Relaxed surfaces of Ca2CrO4 (Pna21)

Miller indices refer to the conventional cell with roughly a = 13.6 Å, b = 5.6 Å, c = 9.7 Å. A slab's termination, or an adsorbate's site, needn't be the most stable one. Unless it was free, the lattice is the bulk crystal's, which may come from another functional.

A (100) slab (16 Ca, 8 Cr and 32 O atoms), relaxed in r2SCAN+U with the first 32 atoms held:
56
Lattice="5.5649 0 0 0 9.5724 0 0 0 28.7774" pbc="T T F"
Ca 1.017 3.391 9.787
O 4.768 5.071 9.809
Ca 4.044 7.434 9.904
O 2.079 5.54 10.153
O 0.64 1.252 10.74
O 2.445 8.852 10.843
Ca 3.767 1.211 10.901
Cr 3.761 4.681 11.213
O 2.739 3.233 11.408
O 5.521 8.019 11.652
Cr 0.978 9.467 11.847
O 5.227 4.066 12.216
Ca 0.984 5.997 12.159
O 3.422 6.039 12.32
O 4.861 0.754 12.907
Ca 1.262 2.647 13.155
O 1.986 0.285 13.251
Ca 3.799 8.178 13.273
O 1.576 4.779 14.247
Ca 4.022 4.778 14.237
Cr 4.325 1.379 14.488
O 5.326 6.815 14.518
O 3.124 2.624 14.657
O 2.441 7.41 15.11
O 0.239 2.029 15.248
Cr 1.24 6.165 15.278
Ca 1.543 9.564 15.529
O 3.989 9.565 15.519
Ca 1.766 3.391 16.494
O 3.579 5.071 16.515
Ca 4.303 7.434 16.611
O 0.704 5.54 16.86
O 3.6 0.485 6.29
Ca 4.448 8.105 6.851
O 1.02 4.776 7.617
Cr 3.928 1.292 7.78
Ca 4.321 4.416 7.756
O 3.263 6.509 7.763
O 5.319 2.324 8.018
O 0.646 7.569 8.211
Cr 1.626 6.124 8.468
O 2.641 2.016 8.735
Ca 1.179 0.188 8.84
O 4.372 9.413 8.78
O 0.359 8.877 17.394
Ca 4.519 1.09 17.541
O 2.245 1.288 17.642
Cr 4.436 4.601 18.038
O 5.406 3.069 18.149
O 2.879 8.098 18.379
Cr 1.665 9.346 18.516
Ca 1.713 6.117 18.746
O 2.8 4.095 18.807
O 4.972 5.831 19.098
Ca 1.477 2.564 19.564
O 1.096 0.423 19.988

A (100) slab (16 Ca, 8 Cr and 32 O atoms), relaxed in r2SCAN+U with the first 16 atoms held:
56
Lattice="5.5649 0 0 0 9.5724 0 0 0 28.7774" pbc="T T F"
O 3.6 0.485 6.29
Ca 4.448 8.105 6.851
O 1.02 4.776 7.617
Cr 3.928 1.292 7.78
Ca 4.321 4.416 7.756
O 3.263 6.509 7.763
O 5.319 2.324 8.018
O 0.646 7.569 8.211
Cr 1.626 6.124 8.468
O 2.641 2.016 8.735
Ca 1.179 0.188 8.84
O 4.372 9.413 8.78
Ca 1.017 3.391 9.787
O 4.768 5.071 9.809
Ca 4.044 7.434 9.904
O 2.079 5.54 10.153
O 0.599 1.281 10.78
O 2.408 8.893 10.778
Ca 3.757 1.231 10.89
Cr 3.741 4.693 11.236
O 2.713 3.26 11.451
O 5.511 8.014 11.633
Cr 0.975 9.459 11.824
Ca 0.971 5.981 12.147
O 5.194 4.071 12.24
O 3.401 6.05 12.329
O 4.869 0.758 12.937
O 1.994 0.267 13.217
Ca 1.237 2.642 13.161
Ca 3.834 8.171 13.307
O 1.564 4.746 14.267
Ca 3.979 4.781 14.296
Cr 4.323 1.382 14.505
O 5.321 6.817 14.495
O 3.093 2.591 14.694
O 2.494 7.379 15.103
Cr 1.237 6.19 15.238
O 0.234 1.978 15.316
Ca 1.61 0.003 15.464
O 3.947 9.552 15.506
Ca 1.66 3.442 16.513
O 3.564 4.99 16.621
Ca 4.31 7.272 16.728
O 0.728 5.617 16.81
O 0.395 8.815 17.334
Ca 4.512 1.011 17.527
O 2.235 1.324 17.695
O 5.292 3.033 18.242
Cr 4.269 4.523 18.204
O 2.884 8.11 18.414
Cr 1.65 9.344 18.484
Ca 1.593 6.183 18.768
O 2.64 4.157 18.954
O 4.903 5.844 19.085
Ca 1.392 2.506 19.607
O 0.959 0.366 19.933

A (100) slab (16 Ca, 8 Cr and 32 O atoms), relaxed in r2SCAN+U with the first 16 atoms held:
56
Lattice="5.5649 0 0 0 9.5724 0 0 0 28.7774" pbc="T T F"
O 1.096 0.423 6.29
Ca 1.477 2.564 6.713
O 4.972 5.831 7.18
O 2.8 4.095 7.471
Ca 1.713 6.117 7.531
Cr 1.665 9.346 7.761
O 2.879 8.098 7.899
O 5.406 3.069 8.128
Cr 4.436 4.601 8.239
O 2.245 1.288 8.635
Ca 4.519 1.09 8.736
O 0.359 8.877 8.883
O 0.704 5.54 9.418
Ca 4.303 7.434 9.667
Ca 1.766 3.391 9.784
O 3.579 5.071 9.762
Ca 1.62 0.003 10.783
O 3.975 9.558 10.794
O 0.268 1.974 11.002
Cr 1.228 6.151 11.012
O 2.445 7.391 11.178
O 3.125 2.59 11.606
Cr 4.359 1.387 11.802
O 5.318 6.821 11.753
O 1.591 4.769 12.045
Ca 3.985 4.828 11.978
O 1.987 0.248 13.05
Ca 3.839 8.168 12.991
Ca 1.274 2.618 13.127
O 4.873 0.737 13.377
O 5.168 4.044 13.872
O 3.41 6.057 14.06
Ca 1.038 5.921 14.283
Cr 0.997 9.443 14.459
O 5.551 7.975 14.666
O 2.704 3.248 14.87
Cr 3.847 4.587 14.981
Ca 3.831 1.199 15.431
O 0.675 1.269 15.52
O 2.46 8.876 15.474
Ca 3.932 7.309 16.259
O 4.904 4.856 16.363
O 2.153 5.639 16.409
Ca 1.257 3.344 16.714
Ca 1.291 0.154 17.465
O 4.476 9.231 17.51
O 2.892 1.987 17.594
Cr 1.805 6.108 18.124
O 5.557 2.119 18.295
Cr 4.139 1.112 18.541
Ca 4.404 4.195 18.473
O 1.045 7.656 18.468
O 3.52 6.276 18.678
O 1.028 4.727 18.782
Ca 4.639 7.954 19.497
O 3.856 0.402 20.055

A (100) slab with OH added as an adsorbate (16 Ca, 8 Cr, 1 H and 33 O atoms, net moment 0.9 μB), relaxed in r2SCAN+U with the first 16 atoms held:
58
Lattice="5.5649 0 0 0 9.5724 0 0 0 28.7774" pbc="T T F"
O 3.6 0.485 6.29
Ca 4.448 8.105 6.851
O 1.02 4.776 7.617
Cr 3.928 1.292 7.78
Ca 4.321 4.416 7.756
O 3.263 6.509 7.763
O 5.319 2.324 8.018
O 0.646 7.569 8.211
Cr 1.626 6.124 8.468
O 2.641 2.016 8.735
Ca 1.179 0.188 8.84
O 4.372 9.413 8.78
Ca 1.017 3.391 9.787
O 4.768 5.071 9.809
Ca 4.044 7.434 9.904
O 2.079 5.54 10.153
O 0.6 1.279 10.808
O 2.407 8.892 10.797
Ca 3.765 1.224 10.927
Cr 3.738 4.691 11.226
O 2.719 3.255 11.432
O 5.498 8.005 11.62
Cr 0.961 9.442 11.851
Ca 0.966 5.977 12.129
O 5.2 4.068 12.22
O 3.406 6.044 12.318
O 4.824 0.724 12.984
Ca 1.238 2.617 13.136
O 1.951 0.206 13.265
Ca 3.807 8.175 13.294
Ca 4.007 4.731 14.248
O 1.602 4.773 14.227
O 5.303 6.814 14.472
Cr 4.334 1.366 14.588
O 3.093 2.581 14.669
O 2.513 7.392 15.119
O 0.27 2.077 15.192
Cr 1.24 6.218 15.187
Ca 1.583 0.02 15.576
O 4.016 -0.001 15.656
Ca 1.617 3.425 16.432
O 3.65 4.911 16.633
O 0.784 5.593 16.749
Ca 4.325 7.352 16.682
O 2.034 1.364 17.529
O 0.537 8.603 17.472
Ca 4.485 0.775 18.005
Cr 4.153 4.519 18.228
O 5.177 3.12 18.251
O 2.964 8.234 18.461
Ca 1.448 6.499 18.61
Cr 1.739 9.533 18.594
O 2.571 4.334 18.952
O 4.856 5.787 19.05
O 0.499 0.455 19.715
Ca 1.41 2.541 19.666
O 3.092 1.05 19.851
H 3.465 0.472 20.522

A (100) slab with O added as an adsorbate (16 Ca, 8 Cr and 33 O atoms), relaxed in r2SCAN+U with the first 16 atoms held:
57
Lattice="5.5649 0 0 0 9.5724 0 0 0 28.7774" pbc="T T F"
O 3.6 0.485 6.29
Ca 4.448 8.105 6.851
O 1.02 4.776 7.617
Cr 3.928 1.292 7.78
Ca 4.321 4.416 7.756
O 3.263 6.509 7.763
O 5.319 2.324 8.018
O 0.646 7.569 8.211
Cr 1.626 6.124 8.468
O 2.641 2.016 8.735
Ca 1.179 0.188 8.84
O 4.372 9.413 8.78
Ca 1.017 3.391 9.787
O 4.768 5.071 9.809
Ca 4.044 7.434 9.904
O 2.079 5.54 10.153
O 2.389 8.887 10.744
O 0.589 1.277 10.785
Ca 3.751 1.217 10.912
Cr 3.747 4.691 11.232
O 2.719 3.26 11.452
O 5.51 8 11.654
Cr 0.976 9.449 11.818
O 5.209 4.067 12.224
Ca 0.989 5.978 12.168
O 3.409 6.049 12.329
O 4.895 0.738 12.961
O 2.03 0.254 13.185
Ca 1.238 2.632 13.157
Ca 3.853 8.148 13.348
O 1.553 4.753 14.278
Ca 3.985 4.768 14.261
Cr 4.343 1.366 14.527
O 5.307 6.781 14.56
O 3.108 2.578 14.666
O 2.436 7.36 15.145
O 0.26 1.979 15.309
Cr 1.21 6.139 15.316
Ca 1.622 0.008 15.431
O 3.945 9.543 15.523
Ca 1.749 3.372 16.52
O 3.598 5.012 16.515
Ca 4.255 7.37 16.756
O 0.698 5.456 16.894
O 0.409 8.837 17.223
Ca 4.597 1.058 17.626
O 2.319 1.293 17.699
Cr 4.601 4.661 17.941
O 5.482 3.107 18.178
Cr 1.614 9.343 18.43
O 2.813 8.076 18.481
O 2.864 4.105 18.748
Ca 1.698 6.113 18.947
O 4.881 5.993 18.958
O 0.701 0.418 19.74
Ca 1.487 2.51 19.661
O 2.522 4.405 20.173

A (100) slab with O added as an adsorbate (16 Ca, 8 Cr and 33 O atoms, net moment 1.7 μB), relaxed in r2SCAN+U with the first 16 atoms held:
57
Lattice="5.5649 0 0 0 9.5724 0 0 0 28.7774" pbc="T T F"
O 3.6 0.485 6.29
Ca 4.448 8.105 6.851
O 1.02 4.776 7.617
Cr 3.928 1.292 7.78
Ca 4.321 4.416 7.756
O 3.263 6.509 7.763
O 5.319 2.324 8.018
O 0.646 7.569 8.211
Cr 1.626 6.124 8.468
O 2.641 2.016 8.735
Ca 1.179 0.188 8.84
O 4.372 9.413 8.78
Ca 1.017 3.391 9.787
O 4.768 5.071 9.809
Ca 4.044 7.434 9.904
O 2.079 5.54 10.153
O 0.614 1.265 10.838
O 2.42 8.89 10.809
Ca 3.78 1.238 10.913
Cr 3.736 4.69 11.225
O 2.715 3.251 11.441
O 5.493 7.985 11.609
Cr 0.975 9.393 11.848
Ca 0.965 5.951 12.139
O 5.208 4.044 12.185
O 3.435 6.035 12.321
O 4.737 0.741 13.006
Ca 1.163 2.57 13.085
O 1.867 0.086 13.327
Ca 3.829 8.131 13.31
O 1.683 4.792 14.186
Ca 4.079 4.545 14.291
O 5.372 6.798 14.461
Cr 4.234 1.395 14.591
O 2.827 2.411 14.708
O 5.498 2.539 15.034
Cr 1.302 6.186 15.177
O 2.565 7.383 15.173
Ca 1.574 9.456 15.631
O 4.128 0.051 15.722
Ca 1.518 3.41 16.414
O 3.606 4.805 16.618
O 0.766 5.577 16.714
Ca 4.387 7.254 16.69
O 1.553 1.322 17.477
O 0.558 8.466 17.533
Ca 4.674 0.709 17.995
Cr 4.087 4.523 18.25
O 2.993 8.343 18.334
O 5.137 3.158 18.374
Ca 1.391 6.569 18.581
Cr 1.858 0.031 18.689
O 4.744 5.915 18.913
O 2.504 4.389 18.989
O 3.026 1.098 19.497
Ca 1.419 2.594 19.678
O 0.634 0.259 19.801

A (100) slab with O added as an adsorbate (16 Ca, 8 Cr and 33 O atoms, net moment 1.9 μB), relaxed in r2SCAN+U with the first 16 atoms held:
57
Lattice="5.5649 0 0 0 9.5724 0 0 0 28.7774" pbc="T T F"
O 3.6 0.485 6.29
Ca 4.448 8.105 6.851
O 1.02 4.776 7.617
Cr 3.928 1.292 7.78
Ca 4.321 4.416 7.756
O 3.263 6.509 7.763
O 5.319 2.324 8.018
O 0.646 7.569 8.211
Cr 1.626 6.124 8.468
O 2.641 2.016 8.735
Ca 1.179 0.188 8.84
O 4.372 9.413 8.78
Ca 1.017 3.391 9.787
O 4.768 5.071 9.809
Ca 4.044 7.434 9.904
O 2.079 5.54 10.153
O 0.606 1.277 10.817
O 2.416 8.891 10.819
Ca 3.77 1.228 10.921
Cr 3.736 4.69 11.223
O 2.718 3.254 11.429
O 5.498 8.002 11.613
Cr 0.959 9.436 11.86
Ca 0.963 5.974 12.127
O 5.199 4.063 12.213
O 3.411 6.041 12.317
O 4.798 0.717 12.986
Ca 1.223 2.61 13.125
O 1.922 0.188 13.294
Ca 3.792 8.171 13.272
Ca 4.02 4.713 14.244
O 1.606 4.793 14.216
O 5.317 6.839 14.464
Cr 4.302 1.377 14.582
O 3.049 2.581 14.653
O 2.54 7.401 15.126
O 0.21 2.154 15.162
Cr 1.253 6.239 15.179
Ca 1.562 9.561 15.617
O 4.015 0.057 15.716
Ca 1.601 3.458 16.396
O 3.667 4.85 16.62
O 0.806 5.609 16.74
Ca 4.362 7.355 16.662
O 1.695 1.392 17.509
O 0.559 8.544 17.501
Ca 4.712 0.8 17.961
Cr 4.136 4.581 18.246
O 5.182 3.216 18.374
O 3.002 8.365 18.36
Ca 1.386 6.65 18.575
Cr 1.922 0.09 18.709
O 4.777 5.949 18.946
O 2.561 4.437 18.976
O 3.087 1.115 19.559
Ca 1.485 2.638 19.686
O 0.66 0.341 19.777

A (100) slab with O2H added as an adsorbate (16 Ca, 8 Cr, 1 H and 34 O atoms, net moment 0.7 μB), relaxed in r2SCAN+U with the first 16 atoms held:
59
Lattice="5.5649 0 0 0 9.5724 0 0 0 28.7774" pbc="T T F"
O 3.6 0.485 6.29
Ca 4.448 8.105 6.851
O 1.02 4.776 7.617
Cr 3.928 1.292 7.78
Ca 4.321 4.416 7.756
O 3.263 6.509 7.763
O 5.319 2.324 8.018
O 0.646 7.569 8.211
Cr 1.626 6.124 8.468
O 2.641 2.016 8.735
Ca 1.179 0.188 8.84
O 4.372 9.413 8.78
Ca 1.017 3.391 9.787
O 4.768 5.071 9.809
Ca 4.044 7.434 9.904
O 2.079 5.54 10.153
O 0.587 1.28 10.782
O 2.397 8.898 10.753
Ca 3.754 1.224 10.935
Cr 3.743 4.692 11.234
O 2.713 3.259 11.446
O 5.509 8.011 11.627
Cr 0.972 9.456 11.824
Ca 0.972 5.979 12.148
O 5.2 4.065 12.227
O 3.411 6.051 12.321
O 4.877 0.741 12.97
O 2.008 0.252 13.203
Ca 1.24 2.636 13.164
Ca 3.849 8.17 13.32
Ca 3.993 4.747 14.279
O 1.581 4.767 14.25
O 5.331 6.809 14.489
Cr 4.338 1.375 14.551
O 3.086 2.568 14.69
O 2.522 7.381 15.098
Cr 1.257 6.209 15.224
O 0.258 2.027 15.275
Ca 1.623 0.034 15.486
O 3.965 9.563 15.572
Ca 1.634 3.45 16.53
O 3.618 4.928 16.57
Ca 4.326 7.246 16.73
O 0.775 5.642 16.794
O 0.466 8.745 17.262
O 2.146 1.227 17.645
Ca 4.522 0.977 17.706
O 5.348 3.099 18.218
Cr 4.224 4.484 18.179
O 2.728 8.063 18.461
Cr 1.613 9.349 18.537
Ca 1.487 6.138 18.805
O 2.582 4.135 18.863
O 4.792 5.878 18.997
O 0.309 0.259 19.549
Ca 1.48 2.415 19.685
O 3.732 1.363 20.089
H 4.482 0.721 20.213
O 2.528 0.549 20.276

A (100) slab with O2H added as an adsorbate (16 Ca, 8 Cr, 1 H and 34 O atoms, net moment 0.9 μB), relaxed in r2SCAN+U with the first 16 atoms held:
59
Lattice="5.5649 0 0 0 9.5724 0 0 0 28.7774" pbc="T T F"
O 3.6 0.485 6.29
Ca 4.448 8.105 6.851
O 1.02 4.776 7.617
Cr 3.928 1.292 7.78
Ca 4.321 4.416 7.756
O 3.263 6.509 7.763
O 5.319 2.324 8.018
O 0.646 7.569 8.211
Cr 1.626 6.124 8.468
O 2.641 2.016 8.735
Ca 1.179 0.188 8.84
O 4.372 9.413 8.78
Ca 1.017 3.391 9.787
O 4.768 5.071 9.809
Ca 4.044 7.434 9.904
O 2.079 5.54 10.153
O 0.599 1.28 10.8
O 2.411 8.897 10.795
Ca 3.765 1.23 10.923
Cr 3.736 4.692 11.226
O 2.713 3.258 11.441
O 5.502 8.011 11.62
Cr 0.966 9.45 11.847
Ca 0.964 5.978 12.129
O 5.194 4.068 12.226
O 3.404 6.051 12.312
O 4.837 0.743 12.977
Ca 1.24 2.623 13.158
O 1.958 0.221 13.26
Ca 3.813 8.184 13.291
O 1.586 4.761 14.235
Ca 3.99 4.757 14.241
O 5.308 6.819 14.466
Cr 4.343 1.375 14.577
O 3.106 2.589 14.685
O 2.528 7.373 15.094
Cr 1.239 6.22 15.185
O 0.281 2.029 15.252
Ca 1.612 0.007 15.575
O 3.982 9.568 15.618
Ca 1.622 3.437 16.473
O 3.673 4.895 16.604
Ca 4.325 7.343 16.692
O 0.811 5.613 16.76
O 0.502 8.657 17.403
O 2.114 1.374 17.651
Ca 4.462 0.831 17.85
O 5.243 3.167 18.21
Cr 4.181 4.525 18.204
O 2.909 8.243 18.408
Ca 1.48 6.453 18.641
Cr 1.668 9.51 18.621
O 2.589 4.323 18.906
O 4.821 5.852 18.982
O 0.317 0.451 19.641
Ca 1.483 2.519 19.726
O 3.758 1.605 20.146
O 2.606 0.709 20.317
H 4.558 1.001 20.253
